Relaxed surfaces of Ti9O17 (P-1)

Miller indices refer to the conventional cell with roughly a = 5.5 Å, b = 7.1 Å, c = 14.7 Å, alpha = 96.6°, beta = 90.4°, gamma = 108.5°. A slab's termination, or an adsorbate's site, needn't be the most stable one. Unless it was free, the lattice is the bulk crystal's, which may come from another functional.

A (10-4) slab (102 O and 54 Ti atoms, net moment 2 μB), relaxed in r2SCAN+U:
156
Lattice="7.1381 0 0 -1.532 25.0703 0 0 0 24.0797" pbc="T T F"
O 5.327 3.979 6.199
O 6.57 6.709 6.18
O 4.152 1.293 6.365
O -0.279 11.093 6.519
O 1.424 23.646 6.515
O -0.914 18.236 6.746
O 0.243 20.955 6.686
O 3.048 10.035 6.85
O 4.374 12.634 6.865
O 5.128 15.462 6.875
O 5.33 8.909 7.024
O 1.819 7.324 7.146
Ti 5.07 10.882 7.12
O 4.068 6.283 7.158
O 2.885 3.554 7.336
O 0.643 4.547 7.289
Ti 5.89 5.326 7.26
Ti 4.742 2.748 7.401
Ti -0.106 7.887 7.432
Ti 3.578 8.176 7.392
Ti 1.335 10.792 7.381
Ti 3.548 0.059 7.481
O 1.686 0.843 7.485
O 6.584 1.849 7.462
Ti 2.366 5.451 7.549
Ti 1.171 2.739 7.712
O 3.677 17.837 7.745
O 4.882 20.529 7.739
Ti 0.806 22.435 7.655
O -1.048 23.219 7.662
O 3.847 24.226 7.663
Ti 5.462 17.043 7.832
Ti -0.419 19.711 7.778
Ti 7.108 0.04 7.895
Ti 4.448 14.138 7.872
O 2.633 21.531 7.865
O 2.613 15.154 7.953
O 1.429 18.842 8.037
Ti 4.375 22.415 8.09
Ti 0.931 14.152 8.155
Ti 3.187 19.715 8.192
O 1.632 12.341 8.251
O 0.215 16.148 8.34
Ti 1.952 17.027 8.311
O 0.726 9.499 8.444
O 5.341 4.134 8.745
O 6.525 6.781 8.703
O 6.184 13.628 8.715
O 4.124 1.424 8.9
O 5.079 10.947 8.909
O 1.339 23.795 9.074
O 3.647 8.273 9.158
O 2.394 5.515 9.321
O 5.989 18.375 9.288
O 0.051 21.052 9.267
O 1.192 2.794 9.51
O 4.847 15.728 9.481
O 0.003 0.131 9.695
O 3.694 13.286 9.8
O 4.428 22.459 9.875
O 3.314 19.711 9.977
O 1.253 14.258 10.132
Ti -0.577 15.197 10.145
O 2.316 16.967 10.056
Ti 5.563 12.39 10.233
O 2.526 10.539 10.34
Ti 4.35 9.723 10.4
O 0.243 11.561 10.431
Ti 1.997 12.366 10.481
Ti 3.132 15.119 10.457
Ti 3.043 6.956 10.609
O 1.249 7.789 10.598
O 6.115 8.876 10.553
Ti 4.161 1.584 10.733
O 4.853 6.138 10.719
Ti 0.74 9.684 10.664
O 5.954 2.364 10.847
O 3.619 3.43 10.809
Ti 1.803 4.25 10.781
Ti 5.383 4.294 10.829
O 0.026 5.082 10.761
Ti 6.631 6.977 10.814
Ti 0.58 1.571 10.948
Ti 1.382 23.945 10.889
O 2.377 0.748 10.962
O 3.152 24.743 11.012
Ti -1.025 18.523 11.112
Ti 0.099 21.237 11.063
O 1.895 22.042 11.148
O -0.395 23.093 11.237
Ti 4.939 23.962 11.16
Ti 3.657 21.242 11.317
Ti 2.689 18.435 11.388
O 0.848 19.379 11.438
O -0.214 16.662 11.478
O 5.928 13.9 11.563
O 4.847 11.227 11.705
O 5.506 20.38 11.694
O 3.679 8.451 11.863
O 2.431 5.666 12.07
O 4.377 17.891 12.061
O 1.218 2.944 12.231
O 2.061 12.586 12.298
O 3.241 15.268 12.28
O 0.026 0.32 12.405
O 0.778 9.816 12.496
O 4.215 22.721 12.624
O 6.649 7.107 12.663
O 5.429 4.374 12.797
O 3.075 19.978 12.825
O 4.256 1.749 12.875
O 1.394 24.122 13.116
Ti 0.111 16.622 13.229
O 1.845 17.528 13.226
Ti 6.068 13.907 13.355
Ti 1.191 19.487 13.429
O 0.44 21.237 13.36
Ti 4.881 11.222 13.489
O 0.666 14.807 13.52
O -0.595 18.465 13.526
Ti 3.687 8.513 13.63
O -0.512 12.107 13.7
Ti 3.768 16.573 13.73
Ti 4.77 19.468 13.687
Ti 2.461 5.811 13.835
O 4.368 13.112 13.825
Ti 2.516 13.907 13.772
O 5.548 15.798 13.803
O 5.414 9.401 13.896
O 3.164 10.408 13.893
Ti 1.322 11.189 13.895
Ti 1.27 3.097 14.023
O 1.955 7.699 14.044
Ti 3.756 0.652 14.144
O 4.198 6.685 14.077
Ti 0.111 8.508 14.058
Ti 0.073 0.385 14.203
O 0.743 4.962 14.215
Ti 6.035 5.837 14.172
Ti 0.781 22.828 14.171
Ti 4.866 3.222 14.324
O 2.988 3.973 14.282
O 1.828 1.217 14.444
O 6.72 2.257 14.436
Ti 4.194 22.732 14.416
O 3.938 24.716 14.55
O 4.071 18.169 14.69
O 4.865 21.001 14.68
O -0.919 23.591 14.714
O 3.003 15.399 14.812
O 1.869 12.671 14.876
O 0.697 9.974 15.038
O 2.392 22.534 15.022
O 6.641 7.251 15.188
O 4.221 1.835 15.4
O 5.443 4.573 15.357

A (10-4) slab with H added as an adsorbate (1 H, 102 O and 54 Ti atoms, net moment 1 μB), relaxed in r2SCAN+U with the first 49 atoms held:
157
Lattice="7.1381 0 0 -1.532 25.0703 0 0 0 24.0797" pbc="T T F"
O 5.327 3.979 6.199
O 6.57 6.709 6.18
O 4.152 1.293 6.365
O -0.279 11.093 6.519
O 1.424 23.646 6.515
O -0.914 18.236 6.746
O 0.243 20.955 6.686
O 3.048 10.035 6.85
O 4.374 12.634 6.865
O 5.128 15.462 6.875
O 5.33 8.909 7.024
O 1.819 7.324 7.146
Ti 5.07 10.882 7.12
O 4.068 6.283 7.158
O 2.885 3.554 7.336
O 0.643 4.547 7.289
Ti 5.89 5.326 7.26
Ti 4.742 2.748 7.401
Ti -0.106 7.887 7.432
Ti 3.578 8.176 7.392
Ti 1.335 10.792 7.381
Ti 3.548 0.059 7.481
O 1.686 0.843 7.485
O 6.584 1.849 7.462
Ti 2.366 5.451 7.549
Ti 1.171 2.739 7.712
O 3.677 17.837 7.745
O 4.882 20.529 7.739
Ti 0.806 22.435 7.655
O -1.048 23.219 7.662
O 3.847 24.226 7.663
Ti 5.462 17.043 7.832
Ti -0.419 19.711 7.778
Ti 7.108 0.04 7.895
Ti 4.448 14.138 7.872
O 2.633 21.531 7.865
O 2.613 15.154 7.953
O 1.429 18.842 8.037
Ti 4.375 22.415 8.09
Ti 0.931 14.152 8.155
Ti 3.187 19.715 8.192
O 1.632 12.341 8.251
O 0.215 16.148 8.34
Ti 1.952 17.027 8.311
O 0.726 9.499 8.444
O 5.341 4.134 8.745
O 6.525 6.781 8.703
O 6.184 13.628 8.715
O 4.124 1.424 8.9
O 5.08 10.946 8.91
O 1.342 23.792 9.068
O 3.647 8.274 9.16
O 2.409 5.548 9.312
O 5.991 18.374 9.286
O 0.056 21.05 9.273
O 1.189 2.825 9.497
O 4.846 15.728 9.481
O 7.113 0.057 9.685
O 3.693 13.284 9.8
O 4.439 22.463 9.879
O 3.323 19.722 9.981
O 1.253 14.256 10.133
Ti -0.576 15.198 10.143
O 2.318 16.968 10.056
Ti 5.564 12.389 10.233
O 2.526 10.536 10.345
Ti 4.353 9.722 10.402
O 0.244 11.559 10.435
Ti 1.995 12.359 10.481
Ti 3.132 15.117 10.455
Ti 3.044 6.961 10.62
O 1.243 7.788 10.611
O 6.114 8.875 10.564
Ti 4.153 1.557 10.726
Ti 5.384 4.265 10.71
O 4.85 6.133 10.728
Ti 0.734 9.672 10.666
O 3.627 3.448 10.827
Ti 1.832 4.281 10.782
O 0.012 5.094 10.766
Ti 6.624 6.955 10.834
Ti 0.563 1.539 10.945
O 5.917 2.377 10.861
Ti 1.379 23.952 10.875
O 2.374 0.737 10.976
O 3.114 24.765 11.037
Ti -1.018 18.519 11.112
Ti 0.127 21.238 11.067
O 1.924 22.031 11.161
Ti 4.945 23.924 11.169
Ti 3.681 21.258 11.329
O -0.342 23.057 11.301
Ti 2.701 18.438 11.383
O -0.206 16.657 11.481
O 0.863 19.371 11.45
O 5.931 13.901 11.563
O 4.851 11.228 11.707
O 5.524 20.379 11.715
O 3.688 8.454 11.876
O 2.438 5.705 12.109
O 4.384 17.881 12.065
O 1.213 2.978 12.258
O 2.063 12.58 12.304
O 3.248 15.262 12.28
O 7.12 0.26 12.454
O 0.782 9.812 12.507
O 6.654 7.103 12.694
O 4.214 22.73 12.676
O 5.447 4.38 12.836
O 3.092 19.978 12.827
O 4.221 1.733 12.934
Ti 0.12 16.624 13.23
O 1.861 17.519 13.223
O 1.42 24.143 13.168
Ti 6.075 13.912 13.353
Ti 1.218 19.471 13.436
O 0.451 21.217 13.409
Ti 4.892 11.23 13.491
O 0.675 14.808 13.52
O -0.584 18.462 13.536
Ti 3.7 8.524 13.642
O -0.501 12.114 13.7
Ti 3.78 16.58 13.723
Ti 4.786 19.471 13.691
O 4.377 13.116 13.827
Ti 2.527 13.92 13.769
O 5.557 15.799 13.804
Ti 2.477 5.824 13.862
O 5.429 9.412 13.91
O 3.174 10.417 13.899
Ti 1.339 11.214 13.888
Ti 1.267 3.113 14.014
Ti 3.702 0.592 14.115
O 4.22 6.699 14.115
O 1.971 7.715 14.069
Ti 0.137 8.547 14.068
Ti 0.059 0.384 14.215
Ti 4.905 3.327 14.238
Ti 6.07 5.896 14.213
Ti 0.767 22.808 14.201
O 3.012 3.957 14.283
O 0.764 4.98 14.264
O 1.844 1.218 14.467
O 6.698 2.254 14.468
Ti 4.194 22.729 14.455
O 3.9 24.747 14.63
O 4.082 18.172 14.689
O 4.845 20.998 14.711
O -0.936 23.578 14.741
O 3.014 15.403 14.811
O 1.879 12.681 14.879
O 0.713 9.996 15.045
O 2.358 22.544 15.065
O 6.665 7.285 15.225
O 5.452 4.578 15.375
O 4.189 1.831 15.571
H 4.896 1.541 16.154

A (10-4) slab with H added as an adsorbate (1 H, 102 O and 54 Ti atoms, net moment 1 μB), relaxed in r2SCAN+U with the first 49 atoms held:
157
Lattice="7.1381 0 0 -1.532 25.0703 0 0 0 24.0797" pbc="T T F"
O 5.327 3.979 6.199
O 6.57 6.709 6.18
O 4.152 1.293 6.365
O -0.279 11.093 6.519
O 1.424 23.646 6.515
O -0.914 18.236 6.746
O 0.243 20.955 6.686
O 3.048 10.035 6.85
O 4.374 12.634 6.865
O 5.128 15.462 6.875
O 5.33 8.909 7.024
O 1.819 7.324 7.146
Ti 5.07 10.882 7.12
O 4.068 6.283 7.158
O 2.885 3.554 7.336
O 0.643 4.547 7.289
Ti 5.89 5.326 7.26
Ti 4.742 2.748 7.401
Ti -0.106 7.887 7.432
Ti 3.578 8.176 7.392
Ti 1.335 10.792 7.381
Ti 3.548 0.059 7.481
O 1.686 0.843 7.485
O 6.584 1.849 7.462
Ti 2.366 5.451 7.549
Ti 1.171 2.739 7.712
O 3.677 17.837 7.745
O 4.882 20.529 7.739
Ti 0.806 22.435 7.655
O -1.048 23.219 7.662
O 3.847 24.226 7.663
Ti 5.462 17.043 7.832
Ti -0.419 19.711 7.778
Ti 7.108 0.04 7.895
Ti 4.448 14.138 7.872
O 2.633 21.531 7.865
O 2.613 15.154 7.953
O 1.429 18.842 8.037
Ti 4.375 22.415 8.09
Ti 0.931 14.152 8.155
Ti 3.187 19.715 8.192
O 1.632 12.341 8.251
O 0.215 16.148 8.34
Ti 1.952 17.027 8.311
O 0.726 9.499 8.444
O 5.341 4.134 8.745
O 6.525 6.781 8.703
O 6.184 13.628 8.715
O 4.124 1.424 8.9
O 5.081 10.945 8.909
O 1.335 23.791 9.07
O 3.647 8.271 9.158
O 2.398 5.515 9.319
O 5.986 18.374 9.288
O 0.047 21.045 9.264
O 1.19 2.793 9.509
O 4.845 15.727 9.48
O 0.002 0.131 9.693
O 3.694 13.285 9.8
O 4.42 22.459 9.875
O 3.314 19.716 9.978
O 1.253 14.257 10.133
Ti -0.578 15.197 10.143
O 2.315 16.964 10.055
Ti 5.564 12.389 10.233
O 2.527 10.537 10.342
Ti 4.351 9.722 10.401
O 0.244 11.56 10.433
Ti 1.999 12.368 10.483
Ti 3.132 15.118 10.458
Ti 3.04 6.956 10.61
O 1.248 7.787 10.6
O 6.117 8.873 10.558
Ti 5.39 4.298 10.734
O 0.025 5.082 10.75
O 4.854 6.134 10.712
Ti 0.741 9.688 10.667
Ti 4.158 1.578 10.759
O 5.96 2.373 10.831
O 3.625 3.44 10.804
Ti 1.813 4.244 10.786
Ti 6.637 6.979 10.827
Ti 1.371 23.943 10.892
O 2.377 0.751 10.961
Ti 0.57 1.57 10.951
O 3.146 24.742 11.009
Ti -1.029 18.518 11.115
Ti 0.092 21.225 11.06
O 1.885 22.032 11.145
O -0.41 23.081 11.22
Ti 4.939 23.963 11.157
Ti 3.647 21.253 11.32
Ti 2.692 18.433 11.382
O 0.846 19.37 11.431
O -0.213 16.657 11.475
O 5.929 13.9 11.562
O 4.849 11.226 11.704
O 5.496 20.373 11.703
O 3.684 8.446 11.864
O 2.428 5.672 12.075
O 4.373 17.87 12.052
O 1.209 2.937 12.234
O 2.061 12.58 12.301
O 3.242 15.257 12.281
O 0.022 0.318 12.404
O 0.781 9.813 12.498
O 4.202 22.743 12.632
O 6.657 7.105 12.672
O 5.447 4.388 12.787
O 3.077 19.978 12.821
O 4.285 1.765 12.875
O 1.355 24.084 13.064
Ti 0.111 16.624 13.227
O 1.851 17.52 13.216
Ti 6.071 13.908 13.354
Ti 1.2 19.475 13.424
O 0.424 21.208 13.356
Ti 4.886 11.223 13.489
O 0.668 14.807 13.521
O -0.596 18.46 13.519
Ti 3.695 8.51 13.632
O -0.508 12.109 13.699
Ti 3.777 16.59 13.724
Ti 4.778 19.495 13.688
Ti 2.466 5.809 13.839
O 4.371 13.113 13.827
Ti 2.524 13.924 13.773
O 5.55 15.799 13.801
O 5.421 9.403 13.899
O 3.169 10.409 13.894
Ti 1.335 11.206 13.893
Ti 1.266 3.077 14.033
O 1.962 7.701 14.048
Ti 3.741 0.58 14.105
O 4.207 6.686 14.085
Ti 0.125 8.529 14.066
Ti 0.763 22.81 14.149
Ti 0.098 0.373 14.208
Ti 4.878 3.28 14.191
O 0.759 4.971 14.245
Ti 6.063 5.858 14.194
O 3.004 3.956 14.255
O 6.698 2.264 14.438
Ti 4.179 22.766 14.426
O 1.818 1.249 14.487
O 3.989 24.737 14.646
O 4.075 18.178 14.682
O 4.854 21.013 14.685
O -0.897 23.591 14.72
O 3.008 15.407 14.809
O 1.874 12.677 14.877
O 0.707 9.984 15.041
O 2.379 22.581 15.018
O 6.651 7.269 15.206
O 5.445 4.561 15.328
O 4.234 1.885 15.56
H 4.983 1.636 16.112

A (10-4) slab with H added as an adsorbate (1 H, 102 O and 54 Ti atoms, net moment 3 μB), relaxed in r2SCAN+U with the first 49 atoms held:
157
Lattice="7.1381 0 0 -1.532 25.0703 0 0 0 24.0797" pbc="T T F"
O 5.327 3.979 6.199
O 6.57 6.709 6.18
O 4.152 1.293 6.365
O -0.279 11.093 6.519
O 1.424 23.646 6.515
O -0.914 18.236 6.746
O 0.243 20.955 6.686
O 3.048 10.035 6.85
O 4.374 12.634 6.865
O 5.128 15.462 6.875
O 5.33 8.909 7.024
O 1.819 7.324 7.146
Ti 5.07 10.882 7.12
O 4.068 6.283 7.158
O 2.885 3.554 7.336
O 0.643 4.547 7.289
Ti 5.89 5.326 7.26
Ti 4.742 2.748 7.401
Ti -0.106 7.887 7.432
Ti 3.578 8.176 7.392
Ti 1.335 10.792 7.381
Ti 3.548 0.059 7.481
O 1.686 0.843 7.485
O 6.584 1.849 7.462
Ti 2.366 5.451 7.549
Ti 1.171 2.739 7.712
O 3.677 17.837 7.745
O 4.882 20.529 7.739
Ti 0.806 22.435 7.655
O -1.048 23.219 7.662
O 3.847 24.226 7.663
Ti 5.462 17.043 7.832
Ti -0.419 19.711 7.778
Ti 7.108 0.04 7.895
Ti 4.448 14.138 7.872
O 2.633 21.531 7.865
O 2.613 15.154 7.953
O 1.429 18.842 8.037
Ti 4.375 22.415 8.09
Ti 0.931 14.152 8.155
Ti 3.187 19.715 8.192
O 1.632 12.341 8.251
O 0.215 16.148 8.34
Ti 1.952 17.027 8.311
O 0.726 9.499 8.444
O 5.341 4.134 8.745
O 6.525 6.781 8.703
O 6.184 13.628 8.715
O 4.124 1.424 8.9
O 5.083 10.946 8.907
O 1.346 23.809 9.07
O 3.646 8.269 9.156
O 2.401 5.515 9.316
O 5.985 18.385 9.293
O 0.06 21.066 9.252
O 1.186 2.795 9.505
O 4.836 15.715 9.476
O 7.129 0.113 9.694
O 3.687 13.276 9.811
O 4.432 22.473 9.877
O 3.313 19.729 9.975
O 1.255 14.246 10.142
O 2.333 16.96 10.052
Ti 5.565 12.405 10.238
Ti -0.576 15.22 10.155
O 2.518 10.527 10.335
Ti 4.348 9.73 10.398
O 0.241 11.541 10.436
O 6.115 8.866 10.547
Ti 1.996 12.373 10.496
Ti 3.129 15.109 10.465
Ti 3.043 6.955 10.609
O 1.243 7.776 10.594
Ti 0.74 9.683 10.618
Ti 4.159 1.563 10.741
Ti 5.385 4.274 10.711
O 4.851 6.122 10.715
O 5.949 2.373 10.848
O 3.627 3.435 10.808
Ti 1.813 4.247 10.782
O 0.017 5.075 10.758
Ti 6.629 6.972 10.825
Ti 1.377 23.924 10.887
O 2.385 0.752 10.97
Ti 0.579 1.546 10.953
O 3.163 24.752 11.02
Ti -0.992 18.529 11.123
Ti 0.099 21.206 11.059
O 1.912 22.058 11.14
O -0.394 23.111 11.229
Ti 4.951 23.948 11.165
Ti 3.661 21.256 11.316
O -0.198 16.699 11.427
Ti 2.715 18.424 11.389
O 0.861 19.375 11.415
O 5.919 13.913 11.551
O 4.839 11.23 11.696
O 5.501 20.386 11.672
O 3.682 8.446 11.856
O 4.409 17.879 12.05
O 2.428 5.671 12.072
O 1.216 2.946 12.236
O 2.041 12.528 12.328
O 3.219 15.227 12.295
O 0.011 0.301 12.418
O 0.773 9.77 12.495
O 4.225 22.728 12.621
O 6.639 7.092 12.679
O 5.43 4.38 12.833
O 3.091 19.981 12.801
O 4.255 1.757 12.905
O 1.397 24.124 13.12
Ti 0.089 16.58 13.24
O 1.919 17.545 13.182
O 0.448 21.242 13.331
Ti 6.071 13.969 13.355
Ti 1.217 19.447 13.415
Ti 4.88 11.26 13.484
O -0.605 18.549 13.504
Ti 3.704 8.529 13.623
O 0.688 14.711 13.589
O -0.501 12.081 13.703
Ti 3.742 16.608 13.729
Ti 4.805 19.47 13.684
Ti 2.451 5.818 13.831
O 4.367 13.092 13.834
Ti 2.515 13.95 13.799
O 5.501 15.778 13.833
O 5.433 9.388 13.885
O 3.171 10.391 13.892
Ti 1.33 11.274 13.884
Ti 1.265 3.09 14.02
Ti 5.977 5.724 14.033
Ti 0.158 8.624 13.963
Ti 3.744 0.628 14.143
O 4.203 6.674 14.069
O 1.954 7.698 14.054
Ti 0.068 0.371 14.214
O 0.731 4.967 14.213
Ti 0.776 22.807 14.161
O 2.981 3.973 14.303
O 1.823 1.215 14.446
Ti 4.844 3.183 14.379
Ti 4.188 22.722 14.422
O 6.711 2.255 14.454
O 3.927 24.717 14.559
O 4.084 18.184 14.694
O 4.875 21.017 14.684
O -0.921 23.591 14.715
O 2.988 15.413 14.83
O 1.903 12.642 14.911
O 0.705 9.955 15.025
O 2.39 22.524 15.018
O 6.631 7.261 15.237
O 4.2 1.813 15.432
O 5.447 4.584 15.361
H -0.273 7.176 16.161

A (10-4) slab with H added as an adsorbate (1 H, 102 O and 54 Ti atoms, net moment 1 μB), relaxed in r2SCAN+U with the first 49 atoms held:
157
Lattice="7.1381 0 0 -1.532 25.0703 0 0 0 24.0797" pbc="T T F"
O 5.327 3.979 6.199
O 6.57 6.709 6.18
O 4.152 1.293 6.365
O -0.279 11.093 6.519
O 1.424 23.646 6.515
O -0.914 18.236 6.746
O 0.243 20.955 6.686
O 3.048 10.035 6.85
O 4.374 12.634 6.865
O 5.128 15.462 6.875
O 5.33 8.909 7.024
O 1.819 7.324 7.146
Ti 5.07 10.882 7.12
O 4.068 6.283 7.158
O 2.885 3.554 7.336
O 0.643 4.547 7.289
Ti 5.89 5.326 7.26
Ti 4.742 2.748 7.401
Ti -0.106 7.887 7.432
Ti 3.578 8.176 7.392
Ti 1.335 10.792 7.381
Ti 3.548 0.059 7.481
O 1.686 0.843 7.485
O 6.584 1.849 7.462
Ti 2.366 5.451 7.549
Ti 1.171 2.739 7.712
O 3.677 17.837 7.745
O 4.882 20.529 7.739
Ti 0.806 22.435 7.655
O -1.048 23.219 7.662
O 3.847 24.226 7.663
Ti 5.462 17.043 7.832
Ti -0.419 19.711 7.778
Ti 7.108 0.04 7.895
Ti 4.448 14.138 7.872
O 2.633 21.531 7.865
O 2.613 15.154 7.953
O 1.429 18.842 8.037
Ti 4.375 22.415 8.09
Ti 0.931 14.152 8.155
Ti 3.187 19.715 8.192
O 1.632 12.341 8.251
O 0.215 16.148 8.34
Ti 1.952 17.027 8.311
O 0.726 9.499 8.444
O 5.341 4.134 8.745
O 6.525 6.781 8.703
O 6.184 13.628 8.715
O 4.124 1.424 8.9
O 5.079 10.945 8.91
O 1.342 23.791 9.075
O 3.651 8.275 9.158
O 2.406 5.554 9.309
O 5.99 18.367 9.285
O 0.056 21.04 9.274
O 1.194 2.82 9.497
O 4.843 15.723 9.483
O 7.111 0.056 9.684
O 3.691 13.281 9.805
O 4.431 22.467 9.878
O 3.321 19.722 9.981
O 1.252 14.252 10.135
Ti -0.577 15.199 10.143
O 2.317 16.963 10.056
Ti 5.563 12.39 10.234
Ti 4.344 9.729 10.402
O 2.522 10.534 10.351
O 0.241 11.554 10.44
Ti 1.992 12.362 10.488
Ti 3.129 15.114 10.456
Ti 3.044 6.964 10.619
O 1.24 7.788 10.597
O 6.11 8.872 10.559
Ti 4.15 1.546 10.728
Ti 5.375 4.243 10.746
O 4.852 6.146 10.725
Ti 0.73 9.673 10.681
O 3.627 3.448 10.822
Ti 1.826 4.284 10.774
O 0.012 5.103 10.761
Ti 6.617 6.948 10.751
Ti 0.567 1.525 10.945
O 5.922 2.391 10.858
Ti 1.382 23.946 10.89
O 2.382 0.738 10.98
O 3.119 24.767 11.04
Ti -1.023 18.513 11.111
Ti 0.129 21.237 11.07
O 1.919 22.029 11.156
Ti 4.947 23.918 11.173
Ti 3.683 21.257 11.328
O -0.349 23.051 11.289
Ti 2.699 18.435 11.384
O 0.862 19.366 11.447
O -0.203 16.653 11.482
O 5.932 13.899 11.564
O 4.852 11.226 11.71
O 5.516 20.366 11.72
O 3.677 8.46 11.877
O 2.426 5.709 12.1
O 4.381 17.86 12.056
O 1.224 2.973 12.237
O 2.054 12.57 12.312
O 3.241 15.247 12.282
O -0.016 0.258 12.455
O 0.775 9.801 12.519
O 6.666 7.103 12.673
O 4.214 22.721 12.669
O 3.091 19.976 12.824
O 4.259 1.776 12.921
O 5.427 4.386 12.859
Ti 0.124 16.628 13.231
O 1.862 17.517 13.225
O 1.396 24.13 13.16
Ti 6.074 13.916 13.355
Ti 1.211 19.481 13.434
O 0.453 21.221 13.383
Ti 4.893 11.229 13.494
O 0.675 14.805 13.529
O -0.581 18.456 13.536
Ti 3.693 8.525 13.643
O -0.501 12.112 13.706
Ti 3.786 16.592 13.72
Ti 4.79 19.488 13.688
O 4.376 13.113 13.828
Ti 2.528 13.934 13.775
O 5.556 15.795 13.801
Ti 2.473 5.816 13.853
O 5.426 9.406 13.916
O 3.173 10.416 13.902
Ti 1.341 11.226 13.898
Ti 1.26 3.096 13.997
Ti 6.084 5.928 14.033
O 4.226 6.684 14.077
O 1.975 7.714 14.093
Ti 0.139 8.554 14.09
Ti 0.061 0.371 14.221
Ti 3.739 0.641 14.178
Ti 4.84 3.177 14.248
Ti 0.773 22.82 14.189
O 3.007 3.982 14.286
O 0.739 4.976 14.251
O 6.7 2.282 14.447
O 1.821 1.227 14.459
Ti 4.184 22.733 14.452
O 3.908 24.717 14.594
O 4.089 18.17 14.683
O 4.863 20.992 14.711
O -0.933 23.587 14.741
O 3.016 15.405 14.81
O 1.88 12.681 14.886
O 0.71 9.997 15.06
O 2.369 22.524 15.056
O 6.645 7.245 15.184
O 4.217 1.853 15.414
O 5.43 4.595 15.464
H 5.928 4.454 16.272

A (10-4) slab with H added as an adsorbate (1 H, 102 O and 54 Ti atoms, net moment 3 μB), relaxed in r2SCAN+U with the first 49 atoms held:
157
Lattice="7.1381 0 0 -1.532 25.0703 0 0 0 24.0797" pbc="T T F"
O 5.327 3.979 6.199
O 6.57 6.709 6.18
O 4.152 1.293 6.365
O -0.279 11.093 6.519
O 1.424 23.646 6.515
O -0.914 18.236 6.746
O 0.243 20.955 6.686
O 3.048 10.035 6.85
O 4.374 12.634 6.865
O 5.128 15.462 6.875
O 5.33 8.909 7.024
O 1.819 7.324 7.146
Ti 5.07 10.882 7.12
O 4.068 6.283 7.158
O 2.885 3.554 7.336
O 0.643 4.547 7.289
Ti 5.89 5.326 7.26
Ti 4.742 2.748 7.401
Ti -0.106 7.887 7.432
Ti 3.578 8.176 7.392
Ti 1.335 10.792 7.381
Ti 3.548 0.059 7.481
O 1.686 0.843 7.485
O 6.584 1.849 7.462
Ti 2.366 5.451 7.549
Ti 1.171 2.739 7.712
O 3.677 17.837 7.745
O 4.882 20.529 7.739
Ti 0.806 22.435 7.655
O -1.048 23.219 7.662
O 3.847 24.226 7.663
Ti 5.462 17.043 7.832
Ti -0.419 19.711 7.778
Ti 7.108 0.04 7.895
Ti 4.448 14.138 7.872
O 2.633 21.531 7.865
O 2.613 15.154 7.953
O 1.429 18.842 8.037
Ti 4.375 22.415 8.09
Ti 0.931 14.152 8.155
Ti 3.187 19.715 8.192
O 1.632 12.341 8.251
O 0.215 16.148 8.34
Ti 1.952 17.027 8.311
O 0.726 9.499 8.444
O 5.341 4.134 8.745
O 6.525 6.781 8.703
O 6.184 13.628 8.715
O 4.124 1.424 8.9
O 5.08 10.948 8.908
O 1.342 23.805 9.071
O 3.647 8.267 9.157
O 2.395 5.515 9.319
O 5.984 18.378 9.293
O 0.055 21.06 9.257
O 1.189 2.792 9.511
O 4.832 15.71 9.477
O -0.002 0.128 9.695
O 3.685 13.275 9.798
O 4.43 22.468 9.875
O 3.314 19.718 9.975
O 1.255 14.244 10.141
O 2.333 16.956 10.053
Ti 5.565 12.401 10.238
Ti -0.58 15.217 10.151
O 2.521 10.533 10.331
Ti 4.35 9.725 10.397
O 0.242 11.554 10.424
O 6.11 8.864 10.546
Ti 1.995 12.359 10.451
Ti 3.125 15.104 10.469
Ti 3.044 6.951 10.608
O 1.241 7.776 10.589
Ti 4.159 1.561 10.733
O 4.854 6.132 10.718
Ti 0.73 9.678 10.667
O 3.622 3.432 10.815
Ti 1.819 4.244 10.783
Ti 5.382 4.275 10.819
O 0.023 5.084 10.758
Ti 6.633 6.955 10.764
Ti 0.579 1.555 10.949
O 5.952 2.368 10.852
Ti 1.377 23.924 10.887
O 2.381 0.751 10.967
O 3.158 24.749 11.016
Ti -0.996 18.516 11.125
Ti 0.096 21.21 11.062
O 1.905 22.052 11.14
O -0.395 23.101 11.23
Ti 4.95 23.952 11.161
Ti 3.656 21.245 11.314
O -0.194 16.683 11.43
Ti 2.71 18.423 11.389
O 0.86 19.375 11.415
O 5.91 13.912 11.546
O 4.839 11.225 11.699
O 5.503 20.379 11.68
O 3.668 8.451 11.855
O 2.429 5.672 12.078
O 4.398 17.859 12.056
O 1.209 2.944 12.231
O 2.038 12.514 12.325
O 3.211 15.21 12.302
O 0.022 0.314 12.41
O 0.765 9.793 12.497
O 4.219 22.722 12.623
O 6.649 7.1 12.66
O 5.431 4.381 12.813
O 3.094 19.973 12.809
O 4.256 1.753 12.885
O 1.394 24.12 13.117
Ti 0.088 16.569 13.24
O 1.913 17.54 13.194
O 0.448 21.237 13.336
Ti 6.067 13.978 13.352
Ti 1.215 19.451 13.416
Ti 4.896 11.247 13.484
O -0.607 18.536 13.498
Ti 3.668 8.53 13.621
O 0.692 14.707 13.596
O -0.493 12.071 13.682
Ti 3.741 16.629 13.73
Ti 4.812 19.478 13.682
Ti 2.462 5.806 13.84
Ti 1.351 11.327 13.759
O 4.371 13.085 13.846
Ti 2.536 13.968 13.809
O 5.496 15.782 13.834
O 5.421 9.385 13.892
O 3.155 10.393 13.9
Ti 1.258 3.091 14.02
Ti 0.051 8.423 13.963
Ti 3.749 0.634 14.138
O 4.192 6.684 14.086
O 1.943 7.705 14.058
Ti 0.075 0.371 14.207
O 0.735 4.961 14.224
Ti 6.007 5.791 14.17
Ti 0.781 22.808 14.162
Ti 4.853 3.193 14.336
O 2.984 3.971 14.284
O 1.824 1.216 14.443
O 6.712 2.254 14.442
Ti 4.192 22.726 14.416
O 3.931 24.716 14.55
O 4.089 18.184 14.698
O 4.882 21.014 14.683
O -0.92 23.59 14.71
O 2.993 15.417 14.838
O 1.896 12.62 14.883
O 2.392 22.525 15.018
O 0.682 9.986 15.091
O 6.643 7.252 15.175
O 4.207 1.822 15.407
O 5.431 4.562 15.372
H 1.168 9.835 15.906
